Relaxed structures from a DFT study of PF3 adsorbed on Al/Ir-terminated IrAl(110)

They can include metastable forms and reference structures, such as a clean host or a free molecule. Learned potentials proposed many of the starting structures, and made any amorphous part.

A slab (Al32F3Ir32P), relaxed in rev-vdW-DF2 with the first 32 atoms held:
68
Lattice="10.4141 0 0 -3.4714 9.8185 0 0 0 22.5" pbc="T T F"
Ir 0.868 1.227 6
Al 3.471 1.227 6
Ir 6.075 1.227 6
Al 8.678 1.227 6
Al 0 3.682 6
Ir 2.603 3.682 6
Al 5.207 3.682 6
Ir 7.81 3.682 6
Ir -0.868 6.136 6
Al 1.736 6.136 6
Ir 4.339 6.136 6
Al 6.943 6.136 6
Al -1.736 8.591 6
Ir 0.868 8.591 6
Al 3.471 8.591 6
Ir 6.075 8.591 6
Al 0 0 8.126
Ir 2.603 0 8.126
Al 5.207 0 8.126
Ir 7.81 0 8.126
Ir -0.868 2.455 8.126
Al 1.736 2.455 8.126
Ir 4.339 2.455 8.126
Al 6.943 2.455 8.126
Al -1.736 4.909 8.126
Ir 0.868 4.909 8.126
Al 3.471 4.909 8.126
Ir 6.075 4.909 8.126
Ir -2.603 7.364 8.126
Al 0 7.364 8.126
Ir 2.603 7.364 8.126
Al 5.207 7.364 8.126
Ir 0.871 1.225 10.193
Ir 6.077 1.228 10.198
Ir 2.602 3.68 10.198
Ir 7.808 3.684 10.193
Ir -0.868 6.134 10.198
Ir 4.29 6.171 10.233
Ir 0.918 8.556 10.233
Ir 6.076 8.593 10.198
Al 3.474 1.22 10.27
Al 8.686 1.237 10.266
Al -0.005 3.674 10.267
Al 5.206 3.688 10.271
Al 1.723 6.118 10.296
Al 6.936 6.135 10.27
Al -1.729 8.592 10.271
Al 3.485 8.61 10.292
Ir 7.841 0.04 12.277
Ir -0.865 2.457 12.28
Ir 4.34 2.451 12.276
Ir 0.841 4.869 12.283
Ir 6.07 4.915 12.269
Ir 7.809 7.362 12.275
Ir -0.859 9.814 12.269
Al 0.026 0.013 12.54
Al 5.209 0.037 12.469
Al 1.733 2.428 12.546
Al 6.948 2.482 12.54
Al 3.473 4.863 12.462
Al 8.656 4.897 12.546
Al -0.042 7.349 12.462
Ir 2.605 7.364 12.502
Al 5.243 7.376 12.469
P 2.571 7.309 14.672
F 3.111 6.037 15.438
F 1.195 7.424 15.441
F 3.358 8.396 15.496

A slab (Al32F3Ir32P), relaxed in rev-vdW-DF2 with the first 32 atoms held:
68
Lattice="10.4141 0 0 -3.4714 9.8185 0 0 0 22.5" pbc="T T F"
Ir 0.868 1.227 6
Al 3.471 1.227 6
Ir 6.075 1.227 6
Al 8.678 1.227 6
Al 0 3.682 6
Ir 2.603 3.682 6
Al 5.207 3.682 6
Ir 7.81 3.682 6
Ir -0.868 6.136 6
Al 1.736 6.136 6
Ir 4.339 6.136 6
Al 6.943 6.136 6
Al -1.736 8.591 6
Ir 0.868 8.591 6
Al 3.471 8.591 6
Ir 6.075 8.591 6
Al 0 0 8.126
Ir 2.603 0 8.126
Al 5.207 0 8.126
Ir 7.81 0 8.126
Ir -0.868 2.455 8.126
Al 1.736 2.455 8.126
Ir 4.339 2.455 8.126
Al 6.943 2.455 8.126
Al -1.736 4.909 8.126
Ir 0.868 4.909 8.126
Al 3.471 4.909 8.126
Ir 6.075 4.909 8.126
Ir -2.603 7.364 8.126
Al 0 7.364 8.126
Ir 2.603 7.364 8.126
Al 5.207 7.364 8.126
Ir 6.075 1.225 10.198
Ir 0.819 1.262 10.234
Ir 7.861 3.646 10.233
Ir 2.605 3.683 10.198
Ir -0.865 6.137 10.198
Ir 4.343 6.134 10.193
Ir 0.866 8.593 10.193
Ir 6.074 8.589 10.198
Al 3.465 1.226 10.27
Al 8.666 1.209 10.295
Al 0.014 3.7 10.293
Al 5.215 3.683 10.271
Al 1.743 6.145 10.266
Al 6.945 6.129 10.271
Al -1.736 8.597 10.27
Al 3.466 8.582 10.266
Ir 2.598 0.005 12.268
Ir 4.34 2.453 12.276
Ir 0.898 4.949 12.279
Ir 6.083 4.904 12.27
Ir -2.602 7.362 12.276
Ir 2.606 7.364 12.28
Ir 4.312 9.777 12.281
Al 6.903 2.441 12.465
Ir -0.869 2.457 12.504
Al 1.774 2.468 12.465
Al -1.736 4.948 12.467
Al 3.497 4.921 12.542
Al 5.205 7.337 12.544
Al 0.005 7.391 12.542
Al 1.713 9.806 12.544
Al 6.943 9.775 12.463
P 9.541 2.433 14.675
F 0.112 1.481 15.464
F 8.225 2.035 15.451
F -0.553 3.755 15.473
